Relaxed structures from a DFT study of the reaction GeH2* → Ge* + H2(g) (elimination from an adsorbed fragment; the group's H leaves with one of its own H atoms) bridging the two atoms of one dimer (Si and Si) on otherwise clean Si(001)-2×1

They can include metastable forms and reference structures, such as a clean host or a free molecule. Learned potentials proposed many of the starting structures, and made any amorphous part.

A slab (GeH32Si112), relaxed in r2SCAN+rVV10 with the first 64 atoms held:
145
Lattice="15.3748 0 0 0 15.3748 0 0 0 25" pbc="T T F"
H 1.922 0.789 6
H 5.766 0.789 6
H 9.609 0.789 6
H 13.453 0.789 6
H 1.922 3.055 6
H 5.766 3.055 6
H 9.609 3.055 6
H 13.453 3.055 6
H 1.922 4.633 6
H 5.766 4.633 6
H 9.609 4.633 6
H 13.453 4.633 6
H 1.922 6.899 6
H 5.766 6.899 6
H 9.609 6.899 6
H 13.453 6.899 6
H 1.922 8.476 6
H 5.766 8.476 6
H 9.609 8.476 6
H 13.453 8.476 6
H 1.922 10.742 6
H 5.766 10.742 6
H 9.609 10.742 6
H 13.453 10.742 6
H 1.922 12.32 6
H 5.766 12.32 6
H 9.609 12.32 6
H 13.453 12.32 6
H 1.922 14.586 6
H 5.766 14.586 6
H 9.609 14.586 6
H 13.453 14.586 6
Si 1.922 1.922 6.968
Si 5.766 1.922 6.968
Si 9.609 1.922 6.968
Si 13.453 1.922 6.968
Si 1.922 5.766 6.968
Si 5.766 5.766 6.968
Si 9.609 5.766 6.968
Si 13.453 5.766 6.968
Si 1.922 9.609 6.968
Si 5.766 9.609 6.968
Si 9.609 9.609 6.968
Si 13.453 9.609 6.968
Si 1.922 13.453 6.968
Si 5.766 13.453 6.968
Si 9.609 13.453 6.968
Si 13.453 13.453 6.968
Si 0 1.922 8.327
Si 3.844 1.922 8.327
Si 7.687 1.922 8.327
Si 11.531 1.922 8.327
Si 0 5.766 8.327
Si 3.844 5.766 8.327
Si 7.687 5.766 8.327
Si 11.531 5.766 8.327
Si 0 9.609 8.327
Si 3.844 9.609 8.327
Si 7.687 9.609 8.327
Si 11.531 9.609 8.327
Si 0 13.453 8.327
Si 3.844 13.453 8.327
Si 7.687 13.453 8.327
Si 11.531 13.453 8.327
Si 7.652 0.002 9.698
Si 11.568 0.001 9.68
Si 15.324 0.001 9.678
Si 3.888 3.842 9.669
Si 7.652 3.847 9.68
Si 11.566 3.843 9.695
Si 15.348 3.839 9.685
Si 3.883 7.688 9.693
Si 7.647 7.687 9.693
Si 11.567 7.687 9.675
Si 15.333 7.689 9.672
Si 3.894 11.529 9.678
Si 7.644 11.532 9.673
Si 11.571 11.534 9.688
Si 15.343 11.531 9.693
Si 3.875 15.373 9.69
Si 1.943 3.841 10.939
Si 1.907 7.687 10.938
Si 9.618 7.691 10.944
Si 1.943 11.529 10.942
Si 9.598 11.543 10.93
Si 1.901 15.372 10.939
Si 9.625 0.014 10.959
Si 9.6 3.862 10.961
Si 13.444 0.001 11.134
Si 5.762 3.835 11.115
Si 13.465 3.826 11.135
Si 13.45 7.687 11.117
Si 5.773 11.52 11.136
Si 5.764 7.683 11.163
Si 13.454 11.536 11.153
Si 5.758 15.367 11.152
Si 9.578 9.621 12.247
Si 1.915 1.919 12.266
Si 9.594 1.941 12.293
Si 1.927 5.764 12.263
Si 9.58 5.789 12.289
Si 1.926 9.606 12.269
Si 1.918 13.452 12.268
Si 9.596 13.457 12.273
Si 5.751 1.926 12.535
Si 5.763 5.735 12.538
Si 13.49 5.759 12.506
Si 13.464 9.597 12.541
Si 5.761 13.435 12.549
Si 13.443 1.914 12.559
Si 5.786 9.613 12.572
Si 13.446 13.465 12.556
Si 11.477 5.819 13.748
Si 0.101 1.805 13.804
Si 11.415 1.846 13.827
Si 3.732 2.031 13.797
Si 7.758 2.04 13.804
Si 3.742 5.649 13.796
Si 7.779 5.682 13.793
Si 0.114 5.872 13.794
Si 0.11 9.491 13.805
Si 11.407 9.592 13.754
Si 3.744 9.716 13.805
Si 7.84 9.693 13.811
Si 3.734 13.337 13.802
Si 7.781 13.337 13.809
Si 0.103 13.562 13.803
Si 11.414 13.58 13.808
Si 8.632 0.01 14.529
Si 0.982 3.837 14.531
Si 2.863 7.682 14.532
Si 0.979 11.527 14.535
Si 2.86 15.372 14.533
Si 10.497 3.865 14.574
Si 10.492 11.576 14.559
Si 8.294 7.669 14.959
Si 10.875 7.685 15.02
Si 10.857 0.018 15.247
Si 3.204 3.842 15.257
Si 8.255 3.861 15.285
Si 0.636 7.678 15.264
Si 3.201 11.527 15.26
Si 8.278 11.523 15.28
Si 0.637 15.371 15.263
Ge 9.536 6.643 16.695
